Relaxed structures from a DFT study of interstitial H in amorphous In-Ga-Zn oxide (In:Ga:Zn = 4:1:1)

They can include metastable forms and reference structures, such as a clean host or a free molecule. Learned potentials proposed many of the starting structures, and made any amorphous part.

A periodic cell (Ga12HIn48O102Zn12, charge +1), relaxed in r2SCAN:
175
Lattice="13.1748 0 0 0 13.1748 0 0 0 13.1748" pbc="T T T"
O 7.004 3.67 0.031
In 1.184 4.066 0.082
O 1.894 10.617 0.116
In 8.852 4.789 0.22
O 10.193 3.109 0.436
In 4.688 4.818 0.516
Ga 11.356 10.043 0.502
Ga 1.371 6.885 0.552
O 12.633 8.642 0.622
O 1.967 2.117 0.658
O 9.584 9.877 0.726
In 5.532 12.46 0.685
Zn 9.607 1.208 0.906
O 2.572 5.394 0.988
O 9.937 6.65 1.043
Zn 0.69 11.916 1.051
Ga 6.651 2.169 1.228
O 3.919 8.497 1.277
O 7.471 8.302 1.631
Ga 3.023 10.084 1.552
O 12.276 10.898 1.861
In 11.574 2.816 1.982
O 4.39 11.212 2.03
O 5.375 3.476 2.066
O 7.233 11.935 2.147
O 5.495 0.916 2.154
O 8.259 1.929 2.188
O 4.929 6.105 2.241
O 1.374 7.566 2.216
O 11.082 0.856 2.256
O 8.174 4.969 2.27
O 0.192 3.68 2.43
Ga 0.214 9.079 2.374
H 4.534 3.074 2.486
In 8.426 10.261 2.461
In 5.562 8.161 2.568
In 1.49 1.92 2.7
O 0.76 13.114 2.687
In 8.806 6.964 2.779
O 1.617 10.306 2.767
In 2.938 6.493 3.1
O 3.389 2.481 3.315
In 11.687 12.346 3.27
In 8.115 0.259 3.37
In 6.35 4.92 3.351
Zn 9.225 4.022 3.645
O 6.461 9.735 3.68
O 9.63 11.914 3.691
Ga 4.714 1.159 3.838
O 9.343 8.772 3.755
O 12.605 8.536 3.93
In 5.379 11.464 3.897
O 10.927 3.258 4.042
O 6.851 6.932 4.136
In 1.652 11.971 4.248
O 4.079 7.889 4.33
O 9.818 5.979 4.382
O 3.698 12.807 4.351
O 1.925 5.33 4.504
O 6.388 0.025 4.583
In 12.916 4.194 4.607
O 0.981 2.462 4.76
O 7.658 4.027 4.815
O 4.843 4.811 4.935
O 12.731 11.483 4.946
In 11.152 7.424 4.981
In 3.093 3.542 5.138
In 7.66 8.733 5.103
O 8.82 0.959 5.439
O 4.957 2.151 5.421
In 0.301 9.457 5.62
O 2.196 10.376 5.551
Zn 9.316 12.127 5.635
O 12.452 5.84 5.803
In 5.312 6.65 5.756
O 1.572 0.053 6.033
Zn 6.14 3.738 6.019
Zn 8.652 5.58 5.981
O 8.153 10.581 5.989
In 3.754 9.154 6.128
O 4.898 11.038 6.105
In 10.256 2.354 6.158
In 6.779 0.992 6.412
Ga 0.53 1.595 6.353
O 11.498 8.879 6.414
O 8.842 7.658 6.545
O 12.015 0.742 6.607
O 12.2 3.196 6.589
O 5.985 8.547 6.577
In 3.539 12.664 6.614
In 1.606 6.042 6.657
O 2.03 3.987 6.843
O 0.923 7.944 6.936
O 3.661 6.999 7.023
O 6.831 5.684 7.051
In 12.416 11.964 7.109
O 9.546 4.21 7.211
O 10.351 11.637 7.211
In 9.683 9.574 7.315
In 6.543 10.764 7.449
O 5.031 0.529 7.684
O 6.622 2.767 7.651
In 11.761 4.875 7.763
O 0.328 10.367 7.835
O 7.461 12.723 7.809
In 7.318 7.628 8.097
O 9.837 1.345 8.21
O 0.874 1.667 8.255
In 12.484 8.285 8.334
O 3.359 9.328 8.281
O 2.653 12.13 8.415
Zn 4.789 2.326 8.498
In 7.716 4.335 8.596
O 0.62 5.535 8.588
O 7.91 9.598 8.574
Zn 9.251 12.491 8.594
O 11.178 6.589 8.67
Ga 1.985 10.43 8.738
In 11.903 1.566 8.755
Ga 3.962 7.66 8.794
In 1.4 3.595 8.957
O 10.781 9.276 9.037
O 3.419 3.353 9.158
Ga 6.115 13.162 9.285
O 5.734 11.367 9.369
O 12.157 3.5 9.53
O 8.183 6.263 9.477
O 5.696 7.791 9.522
O 12.477 12.831 9.493
In 1.385 13.123 9.664
O 3.123 6.486 9.845
Ga 9.111 1.732 9.863
O 5.992 4.485 10.101
O 0.233 8.239 10.206
O 7.722 0.599 10.262
O 5.239 1.371 10.251
O 8.416 3.318 10.346
In 10.037 6.554 10.35
O 9.61 11.844 10.426
O 1.654 10.941 10.525
In 1.154 6.442 10.556
In 3.872 4.664 10.665
O 10.707 1.47 10.808
In 9.91 9.804 10.757
In 6.19 9.972 10.836
In 6.496 6.37 10.918
O 1.895 1.351 11.048
O 1.711 4.495 11.167
O 7.981 9.023 11.28
In 6.502 2.696 11.384
In 11.296 3.354 11.542
O 4.303 9.588 11.536
In 11.406 12.655 11.474
Zn 3.796 1.378 11.73
O 10.48 5.185 11.831
O 10.47 7.99 11.787
In 0.616 9.545 11.819
Zn 3.254 11.197 11.807
O 11.78 10.548 11.927
In 8.12 12.617 11.993
O 4.395 3.257 12.228
O 4.747 6.232 12.151
O 1.924 7.798 12.251
O 7.843 6.317 12.402
O 6.631 11.327 12.416
Zn 3.902 7.996 12.486
O 3.913 12.82 12.543
Ga 0.876 1.302 12.581
O 13.146 12.928 12.692
O 12.808 2.709 12.775
O 6.802 1 12.917
O 0.007 5.872 12.994
O 9.882 12.904 12.977
Zn 11.513 6.818 13.128
In 8.639 8.119 13.062

A periodic cell (Ga12HIn48O102Zn12, charge +1), relaxed in HSE06:
175
Lattice="13.1748 0 0 0 13.1748 0 0 0 13.1748" pbc="T T T"
O 7.048 3.676 0.037
In 1.192 4.07 0.031
O 1.891 10.621 0.101
In 8.873 4.798 0.221
O 10.222 3.122 0.489
In 4.636 4.83 0.526
Ga 11.364 10.053 0.518
Ga 1.367 6.871 0.554
O 1.926 2.145 0.7
O 12.623 8.642 0.651
O 9.595 9.862 0.724
In 5.547 12.481 0.663
Zn 9.654 1.201 0.916
O 2.556 5.378 0.978
O 9.922 6.663 1.029
Zn 0.675 11.914 1.072
Ga 6.682 2.171 1.213
O 3.93 8.513 1.269
Ga 3.035 10.098 1.522
O 7.45 8.293 1.586
O 12.267 10.9 1.888
O 5.383 3.489 2.048
O 4.401 11.227 1.984
O 5.511 0.932 2.137
In 11.539 2.815 2.052
O 7.241 11.935 2.137
O 8.271 1.899 2.179
O 4.907 6.109 2.235
O 1.401 7.574 2.206
O 11.127 0.842 2.275
O 8.169 5.014 2.258
Ga 0.229 9.069 2.384
In 8.397 10.259 2.42
H 4.569 3.078 2.466
In 5.561 8.155 2.55
O 0.137 3.621 2.576
In 1.468 1.922 2.74
O 1.624 10.313 2.732
O 0.787 13.112 2.724
In 8.811 7.004 2.765
In 2.94 6.522 3.118
O 3.367 2.464 3.345
In 6.348 4.945 3.331
In 11.684 12.333 3.308
In 8.111 0.256 3.369
Zn 9.213 4.093 3.64
O 9.279 8.818 3.71
O 6.433 9.73 3.654
O 9.63 11.961 3.725
Ga 4.708 1.145 3.816
In 5.392 11.465 3.847
O 12.639 8.515 3.947
O 10.851 3.245 4.087
O 6.845 6.943 4.115
In 1.689 11.928 4.234
O 4.094 7.897 4.318
O 3.74 12.767 4.316
O 9.835 6.032 4.367
O 1.985 5.367 4.526
O 6.407 13.159 4.568
In 12.798 4.059 4.712
O 7.66 4.091 4.809
O 0.98 2.455 4.865
O 4.856 4.813 4.909
In 11.247 7.358 4.994
O 12.744 11.471 4.969
In 3.095 3.578 5.116
In 7.637 8.746 5.08
O 5.016 2.136 5.381
O 8.763 1.003 5.462
O 2.195 10.312 5.512
In 0.294 9.454 5.646
In 5.296 6.652 5.736
Zn 9.26 12.155 5.661
O 12.465 5.764 5.827
O 1.707 0.008 5.972
Zn 6.147 3.752 5.993
Zn 8.614 5.641 5.977
O 8.143 10.565 5.985
In 3.775 9.156 6.117
O 4.907 11.026 6.116
In 10.07 2.453 6.222
In 6.725 0.991 6.385
Ga 0.635 1.437 6.369
O 11.469 8.842 6.405
O 8.79 7.663 6.532
In 1.61 6.048 6.627
O 5.968 8.546 6.555
In 3.591 12.623 6.629
O 12.13 0.672 6.659
O 12.011 3.17 6.677
O 2.142 4.038 6.865
O 0.845 7.904 6.938
O 3.649 7.028 6.998
O 6.767 5.706 7.051
In 12.345 11.896 7.15
O 9.438 4.267 7.24
O 10.3 11.635 7.227
In 9.659 9.557 7.293
In 6.551 10.76 7.444
O 6.595 2.78 7.629
O 5.021 0.534 7.697
In 11.761 4.873 7.836
O 0.317 10.35 7.831
O 7.444 12.719 7.758
In 7.285 7.634 8.082
O 9.85 1.368 8.201
O 0.928 1.676 8.24
O 3.331 9.324 8.267
In 12.449 8.265 8.35
O 2.617 12.133 8.402
Zn 4.81 2.341 8.517
O 7.903 9.585 8.55
In 7.652 4.355 8.586
O 0.625 5.516 8.577
Zn 9.207 12.485 8.636
In 11.923 1.587 8.681
Ga 1.972 10.433 8.736
O 11.168 6.566 8.751
Ga 3.965 7.667 8.769
In 1.44 3.606 8.905
O 10.787 9.316 9.002
O 3.412 3.294 9.242
Ga 6.147 13.164 9.267
O 5.766 11.372 9.37
O 12.18 3.475 9.539
O 8.147 6.269 9.452
O 5.685 7.784 9.51
O 12.486 12.883 9.523
In 1.383 13.135 9.666
O 3.139 6.483 9.819
Ga 9.116 1.746 9.851
O 5.965 4.512 10.106
O 7.801 0.505 10.187
O 0.247 8.245 10.195
O 5.318 1.386 10.252
O 8.343 3.295 10.306
In 9.959 6.5 10.396
O 9.654 11.812 10.448
In 1.181 6.465 10.511
O 1.653 10.937 10.519
In 3.867 4.677 10.674
O 10.679 1.482 10.819
In 9.947 9.784 10.75
In 6.48 6.386 10.912
In 6.212 10.013 10.863
O 1.914 1.304 11.081
O 1.72 4.548 11.168
O 7.998 9.059 11.28
In 6.497 2.75 11.402
In 11.323 3.331 11.537
O 4.338 9.601 11.549
In 11.418 12.663 11.473
Zn 3.828 1.374 11.686
O 10.46 5.123 11.823
O 10.472 7.968 11.762
In 0.624 9.55 11.811
Zn 3.256 11.202 11.8
O 11.807 10.54 11.944
In 8.152 12.636 11.982
O 4.406 3.279 12.234
O 4.758 6.239 12.163
O 1.908 7.789 12.25
O 7.921 6.317 12.303
O 6.669 11.36 12.419
Zn 3.895 8.009 12.483
O 3.955 12.822 12.514
Ga 0.886 1.297 12.604
O 12.841 2.719 12.735
O 13.134 12.94 12.718
O 6.824 1.023 12.886
In 8.641 8.123 13.041
O 9.899 12.906 12.97
O 13.161 5.85 13.072
Zn 11.523 6.852 13.152

A periodic cell (Ga12HIn48O102Zn12, charge +1), relaxed in r2SCAN:
175
Lattice="13.1748 0 0 0 13.1748 0 0 0 13.1748" pbc="T T T"
O 1.928 10.641 0.093
In 1.116 4.07 0.15
In 8.866 4.816 0.215
In 5.209 12.672 0.377
O 10.202 3.112 0.451
Ga 11.392 10.045 0.527
In 4.601 4.688 0.625
Ga 1.368 6.906 0.572
O 12.685 8.666 0.626
O 1.927 2.117 0.738
Zn 9.497 1.284 0.776
O 9.636 9.867 0.819
O 2.516 5.382 1.046
O 9.935 6.665 1.045
Zn 0.704 11.91 1.061
Ga 6.66 2.226 1.223
O 3.973 8.537 1.274
Ga 3.102 10.139 1.506
O 7.493 8.258 1.639
O 7.867 12.161 1.805
O 12.313 10.892 1.898
O 4.485 11.302 1.904
H 6.957 12.418 2.017
O 5.595 0.727 2.108
In 11.449 2.729 2.075
O 5.45 3.382 2.064
O 8.27 2.009 2.158
O 1.416 7.632 2.219
O 8.155 4.989 2.25
O 4.882 6.09 2.273
Ga 0.264 9.132 2.397
O 10.794 0.797 2.49
O 0.043 3.668 2.477
In 5.595 8.151 2.566
In 8.563 10.283 2.576
O 1.691 10.387 2.729
O 0.664 13.132 2.731
In 1.346 1.954 2.768
In 8.799 6.943 2.788
In 2.933 6.534 3.124
In 6.292 4.828 3.314
In 8.601 0.4 3.393
In 11.737 12.297 3.364
O 3.196 2.479 3.455
Ga 4.632 1.337 3.559
Zn 9.183 4.068 3.642
O 6.559 9.853 3.555
O 9.366 8.718 3.818
O 9.735 11.765 3.821
In 5.381 11.538 3.915
O 12.644 8.591 3.955
O 10.838 3.25 4.106
O 6.803 6.944 4.121
In 1.707 11.991 4.242
O 4.099 7.924 4.329
O 3.793 12.879 4.268
O 9.857 5.982 4.375
O 1.852 5.449 4.543
O 6.957 12.752 4.539
In 12.713 4.226 4.686
O 0.829 2.569 4.84
O 7.665 4.156 4.838
O 4.779 4.748 4.956
In 11.129 7.493 4.961
O 12.795 11.508 5.03
O 5.434 2.013 5.063
In 2.912 3.676 5.106
In 7.603 8.705 5.089
O 8.904 1.024 5.463
O 2.209 10.394 5.56
In 5.265 6.612 5.747
In 0.292 9.498 5.686
Zn 9.12 12.09 5.686
O 1.722 0.187 5.891
O 12.4 5.888 5.878
Zn 6.131 3.682 5.95
Zn 8.627 5.631 5.986
In 3.757 9.161 6.135
O 8.13 10.46 6.058
O 4.892 11.06 6.08
In 6.785 0.898 6.229
In 10.17 2.448 6.255
Ga 0.541 1.537 6.359
O 11.462 8.891 6.443
O 12.048 0.721 6.632
O 8.788 7.637 6.558
O 5.935 8.559 6.561
In 3.558 12.683 6.602
O 12.077 3.238 6.717
In 1.562 6.082 6.715
O 2.138 4.066 6.946
O 3.631 7.032 7.029
O 0.89 7.978 7.009
O 6.742 5.716 7.058
O 10.23 11.647 7.242
In 12.267 11.935 7.209
O 9.475 4.281 7.261
In 9.632 9.542 7.356
In 6.514 10.739 7.45
O 5.027 0.591 7.592
O 6.586 2.759 7.588
O 7.443 12.716 7.741
O 0.292 10.386 7.834
In 11.703 4.94 7.864
In 7.242 7.613 8.094
O 9.827 1.375 8.229
O 0.876 1.673 8.232
O 3.35 9.354 8.295
In 12.434 8.283 8.384
O 2.592 12.156 8.372
Zn 4.806 2.4 8.459
In 7.636 4.334 8.556
O 0.583 5.542 8.63
O 7.842 9.563 8.644
In 11.897 1.609 8.73
Ga 1.952 10.443 8.704
Zn 9.19 12.509 8.657
O 11.105 6.625 8.819
Ga 3.927 7.674 8.812
In 1.369 3.587 9.017
O 10.82 9.421 9.03
Ga 6.134 0.018 9.199
O 3.361 3.179 9.344
O 5.69 11.403 9.322
O 8.096 6.246 9.45
O 12.426 12.845 9.477
O 12.206 3.503 9.585
O 5.653 7.799 9.567
In 1.335 13.125 9.654
O 3.093 6.474 9.846
Ga 9.094 1.75 9.881
O 5.912 4.486 10.069
O 7.753 0.535 10.221
O 5.281 1.389 10.18
O 0.228 8.25 10.235
O 8.356 3.329 10.308
In 9.866 6.508 10.467
O 1.596 10.95 10.488
O 9.603 11.845 10.468
In 1.124 6.448 10.595
In 3.828 4.678 10.71
O 10.695 1.497 10.815
In 9.943 9.815 10.778
In 6.175 9.989 10.78
In 6.442 6.328 10.944
O 1.71 1.449 10.987
O 1.682 4.515 11.227
Zn 3.666 1.525 11.391
In 6.474 2.724 11.369
O 7.995 9.207 11.397
O 4.293 9.576 11.511
In 11.394 12.677 11.472
In 11.337 3.345 11.569
Zn 3.211 11.163 11.694
O 10.47 8.007 11.797
In 0.616 9.546 11.839
O 10.523 5.167 11.878
O 11.787 10.571 11.956
In 8.081 12.586 12.027
O 4.376 3.235 12.219
O 4.747 6.177 12.239
O 8.021 6.366 12.204
O 1.945 7.799 12.267
O 6.438 11.459 12.331
O 3.628 12.942 12.277
Zn 3.926 7.979 12.498
Ga 0.882 1.298 12.624
O 13.126 12.935 12.732
O 12.788 2.681 12.844
O 6.731 1.054 12.88
O 9.868 12.954 12.95
O 0 5.898 13.025
O 7.086 3.697 13.12
Zn 11.505 6.823 13.124
In 8.653 8.164 13.088

A periodic cell (Ga12HIn48O102Zn12, charge +1), relaxed in HSE06:
175
Lattice="13.1748 0 0 0 13.1748 0 0 0 13.1748" pbc="T T T"
In 1.139 4.077 0.045
O 1.924 10.645 0.099
In 8.878 4.83 0.214
In 5.255 12.668 0.397
O 10.235 3.13 0.496
Ga 11.399 10.047 0.532
In 4.553 4.718 0.623
Ga 1.355 6.89 0.561
O 12.686 8.67 0.632
Zn 9.469 1.321 0.748
O 1.873 2.145 0.754
O 9.651 9.848 0.836
O 2.495 5.367 1.004
O 9.931 6.67 1.033
Zn 0.692 11.919 1.07
Ga 6.661 2.237 1.221
O 3.982 8.557 1.289
Ga 3.114 10.159 1.504
O 7.497 8.259 1.629
O 7.887 12.152 1.831
O 12.314 10.888 1.911
O 4.509 11.302 1.908
O 5.465 3.444 2.015
O 5.575 0.767 2.094
H 6.981 12.389 2.053
O 8.262 1.992 2.167
In 11.37 2.703 2.161
O 8.142 5.027 2.239
O 1.426 7.637 2.195
O 4.855 6.122 2.269
Ga 0.274 9.129 2.396
O 10.781 0.764 2.535
O 13.126 3.593 2.606
In 5.613 8.168 2.558
In 8.582 10.283 2.586
O 1.698 10.386 2.724
In 1.321 1.96 2.782
In 8.809 6.964 2.776
O 0.674 13.131 2.762
In 2.952 6.617 3.131
In 6.275 4.868 3.292
In 8.619 0.394 3.401
In 11.738 12.273 3.386
O 3.176 2.455 3.471
Ga 4.606 1.302 3.569
Zn 9.138 4.105 3.636
O 6.572 9.852 3.552
O 9.35 8.721 3.813
O 9.741 11.758 3.844
In 5.396 11.519 3.923
O 12.665 8.576 3.958
O 6.795 6.957 4.116
O 10.733 3.219 4.163
In 1.723 11.962 4.241
O 4.129 7.964 4.331
O 3.809 12.838 4.258
O 9.861 6.005 4.365
O 1.934 5.523 4.545
O 6.955 12.747 4.523
In 12.61 4.104 4.761
O 7.631 4.198 4.826
O 0.843 2.561 4.91
O 4.789 4.757 4.942
In 11.176 7.455 4.955
O 12.804 11.492 5.038
O 5.424 1.985 5.058
In 2.907 3.723 5.064
In 7.599 8.703 5.087
O 8.865 1.028 5.475
O 2.205 10.356 5.546
In 5.262 6.616 5.743
In 0.288 9.49 5.692
Zn 9.101 12.086 5.7
O 1.791 0.144 5.875
Zn 6.115 3.66 5.914
O 12.41 5.826 5.865
Zn 8.591 5.661 5.982
In 3.768 9.164 6.137
O 8.127 10.445 6.06
O 4.902 11.052 6.096
In 6.76 0.873 6.216
In 10.02 2.509 6.298
Ga 0.62 1.455 6.37
O 11.45 8.859 6.431
O 8.762 7.639 6.559
O 5.935 8.563 6.563
In 3.583 12.646 6.626
O 12.136 0.675 6.671
O 11.948 3.212 6.75
In 1.563 6.095 6.671
O 2.171 4.105 6.916
O 3.63 7.059 7.011
O 0.843 7.956 7
O 6.707 5.745 7.074
In 12.254 11.904 7.219
O 9.394 4.31 7.272
In 9.628 9.524 7.341
O 10.229 11.629 7.252
In 6.528 10.722 7.46
O 5.029 0.573 7.604
O 6.569 2.767 7.564
O 7.438 12.701 7.715
O 0.282 10.375 7.842
In 11.723 4.931 7.887
In 7.236 7.618 8.098
O 9.837 1.374 8.219
O 0.914 1.696 8.229
O 3.328 9.351 8.292
In 12.42 8.272 8.386
O 2.565 12.154 8.374
Zn 4.818 2.388 8.464
In 7.583 4.353 8.551
O 0.597 5.54 8.605
O 7.856 9.553 8.629
In 11.909 1.625 8.676
Ga 1.939 10.442 8.717
Zn 9.181 12.497 8.667
O 11.12 6.601 8.832
Ga 3.945 7.683 8.793
In 1.416 3.615 8.948
O 10.8 9.385 9.02
Ga 6.15 0.01 9.194
O 3.38 3.205 9.326
O 5.724 11.395 9.335
O 8.087 6.255 9.458
O 12.438 12.892 9.505
O 12.201 3.498 9.559
O 5.656 7.801 9.565
In 1.333 13.143 9.65
O 3.119 6.481 9.827
Ga 9.092 1.751 9.861
O 5.911 4.511 10.083
O 7.791 0.482 10.177
O 5.321 1.395 10.182
O 0.232 8.254 10.226
O 8.302 3.301 10.258
In 1.162 6.475 10.545
In 9.857 6.505 10.456
O 1.597 10.943 10.496
O 9.638 11.831 10.478
In 3.841 4.685 10.698
O 10.669 1.516 10.816
In 9.962 9.811 10.775
In 6.189 10.014 10.821
In 6.439 6.346 10.948
O 1.769 1.395 11.017
O 1.7 4.552 11.181
Zn 3.713 1.501 11.424
In 6.476 2.749 11.375
O 8.012 9.229 11.398
In 11.336 3.35 11.535
O 4.322 9.59 11.544
In 11.394 12.696 11.476
Zn 3.208 11.167 11.706
O 10.476 5.137 11.846
O 10.461 7.996 11.78
In 0.618 9.545 11.838
O 11.799 10.572 11.966
In 8.098 12.601 12.008
O 4.387 3.257 12.216
O 4.746 6.184 12.237
O 7.997 6.381 12.22
O 1.933 7.797 12.262
O 3.689 12.924 12.302
O 6.484 11.466 12.356
Zn 3.919 7.989 12.512
Ga 0.874 1.305 12.617
O 12.826 2.718 12.737
O 13.102 12.959 12.756
O 6.745 1.053 12.876
O 9.862 12.986 12.937
O 13.159 5.884 13.04
O 7.17 3.653 13.104
Zn 11.505 6.835 13.124
In 8.651 8.171 13.081

A periodic cell (Ga12HIn48O102Zn12, charge +1), relaxed in r2SCAN:
175
Lattice="13.1748 0 0 0 13.1748 0 0 0 13.1748" pbc="T T T"
O 1.915 10.618 0.132
In 1.17 4.048 0.164
In 8.92 4.793 0.203
O 10.22 3.075 0.417
Ga 11.372 10.039 0.526
In 4.69 4.702 0.596
Ga 1.405 6.879 0.563
O 12.652 8.639 0.637
In 5.594 12.428 0.597
O 1.973 2.086 0.758
O 9.606 9.84 0.754
Zn 9.741 1.136 0.902
O 2.579 5.366 1.034
O 9.966 6.646 1.027
Ga 6.844 2.211 1.144
Zn 0.687 11.896 1.072
O 3.914 8.471 1.304
O 7.466 8.217 1.603
Ga 3.046 10.082 1.554
O 12.287 10.876 1.9
In 11.557 2.851 1.994
O 4.412 11.237 1.966
O 7.277 11.882 2.006
O 5.565 3.372 2.142
O 5.759 0.815 2.17
O 11.215 0.849 2.24
O 8.395 1.912 2.156
O 8.211 4.963 2.242
O 1.348 7.53 2.235
O 4.916 6.038 2.259
O 0.186 3.702 2.436
Ga 0.22 9.057 2.407
In 8.443 10.238 2.474
In 5.562 8.119 2.571
O 0.754 13.047 2.739
In 1.341 1.879 2.76
In 8.837 6.951 2.761
O 1.645 10.263 2.784
In 2.918 6.482 3.109
In 8.083 0.231 3.281
Ga 4.998 1.996 3.308
In 11.673 12.322 3.314
In 6.385 4.919 3.352
O 3.212 2.214 3.617
Zn 9.24 4.046 3.649
O 6.452 9.722 3.633
O 9.62 11.896 3.653
O 9.324 8.746 3.768
In 5.455 11.547 3.772
O 10.926 3.271 4.031
O 12.614 8.534 3.975
H 3.493 0.42 4.13
O 6.804 6.912 4.126
O 4.054 7.841 4.338
In 1.583 11.863 4.296
O 9.852 5.982 4.367
O 3.666 12.661 4.356
O 1.835 5.383 4.528
In 12.777 4.208 4.691
O 0.829 2.501 4.811
O 7.716 4.153 4.842
O 6.843 12.669 4.771
O 4.761 4.707 4.931
O 5.566 2.089 5.027
In 11.126 7.448 4.995
O 12.7 11.462 5.014
In 2.893 3.632 5.127
In 7.601 8.69 5.087
O 8.856 1.02 5.405
O 2.147 10.318 5.616
Zn 9.139 12.115 5.588
In 0.247 9.431 5.716
In 5.227 6.58 5.754
O 1.701 0.123 5.93
O 12.406 5.855 5.895
Zn 6.179 3.741 5.998
Zn 8.646 5.619 5.998
O 8.156 10.464 6.024
In 3.75 9.13 6.137
O 4.855 11.003 6.088
In 10.167 2.395 6.217
In 6.809 0.949 6.301
Ga 0.563 1.512 6.378
O 5.917 8.499 6.547
O 11.439 8.857 6.461
O 8.779 7.617 6.553
O 12.071 0.693 6.656
O 12.067 3.2 6.694
In 1.528 6.055 6.733
In 3.542 12.59 6.66
O 1.979 4.005 6.898
O 6.721 5.663 7.043
O 3.595 6.971 7.044
O 0.851 7.937 7.049
O 10.236 11.651 7.179
In 12.281 11.903 7.206
O 9.482 4.25 7.256
In 9.614 9.555 7.344
In 6.51 10.775 7.395
O 5.005 0.588 7.579
O 6.594 2.748 7.627
O 7.437 12.723 7.784
In 11.694 4.897 7.864
O 0.273 10.352 7.883
In 7.224 7.609 8.077
O 9.844 1.355 8.214
O 0.902 1.647 8.268
O 3.323 9.302 8.303
In 12.408 8.253 8.426
O 2.584 12.103 8.413
Zn 4.782 2.357 8.477
In 7.657 4.323 8.572
O 7.793 9.577 8.601
Zn 9.212 12.504 8.605
In 11.916 1.57 8.724
O 0.574 5.525 8.664
O 11.093 6.585 8.816
Ga 3.903 7.629 8.82
Ga 1.941 10.396 8.756
In 1.369 3.578 9.024
O 10.783 9.4 9.025
Ga 6.12 0.003 9.22
O 3.393 3.329 9.198
O 5.666 11.396 9.305
O 8.096 6.244 9.422
O 5.641 7.764 9.543
O 12.466 12.827 9.504
O 12.207 3.463 9.578
In 1.373 13.106 9.701
Ga 9.126 1.758 9.86
O 3.098 6.456 9.901
O 5.951 4.455 10.107
O 7.743 0.6 10.21
O 5.247 1.367 10.205
O 8.415 3.342 10.326
O 0.23 8.227 10.261
O 9.627 11.839 10.419
In 9.859 6.489 10.468
O 1.662 10.927 10.549
In 1.123 6.414 10.632
In 3.85 4.633 10.72
In 6.221 9.964 10.724
O 10.698 1.459 10.825
In 9.941 9.799 10.79
In 6.463 6.335 10.926
O 1.908 1.337 11.076
O 1.714 4.46 11.231
In 6.519 2.689 11.345
O 8.003 9.031 11.283
In 11.436 12.643 11.469
In 11.346 3.315 11.565
O 4.371 9.572 11.563
Zn 3.825 1.346 11.681
O 10.492 7.985 11.785
Zn 3.29 11.163 11.806
O 10.567 5.154 11.868
In 0.635 9.537 11.856
In 8.173 12.623 11.943
O 11.796 10.542 11.95
O 4.786 6.176 12.231
O 8.051 6.301 12.184
O 4.42 3.206 12.266
O 1.969 7.799 12.278
O 6.648 11.359 12.278
Zn 3.951 7.972 12.497
O 3.942 12.808 12.522
Ga 0.924 1.28 12.632
O 0.005 12.908 12.699
O 12.841 2.673 12.813
O 6.87 1.028 12.855
O 0.046 5.883 12.97
O 9.925 12.829 12.98
O 7.067 3.713 13.14
Zn 11.547 6.835 13.105
In 8.651 8.12 13.055
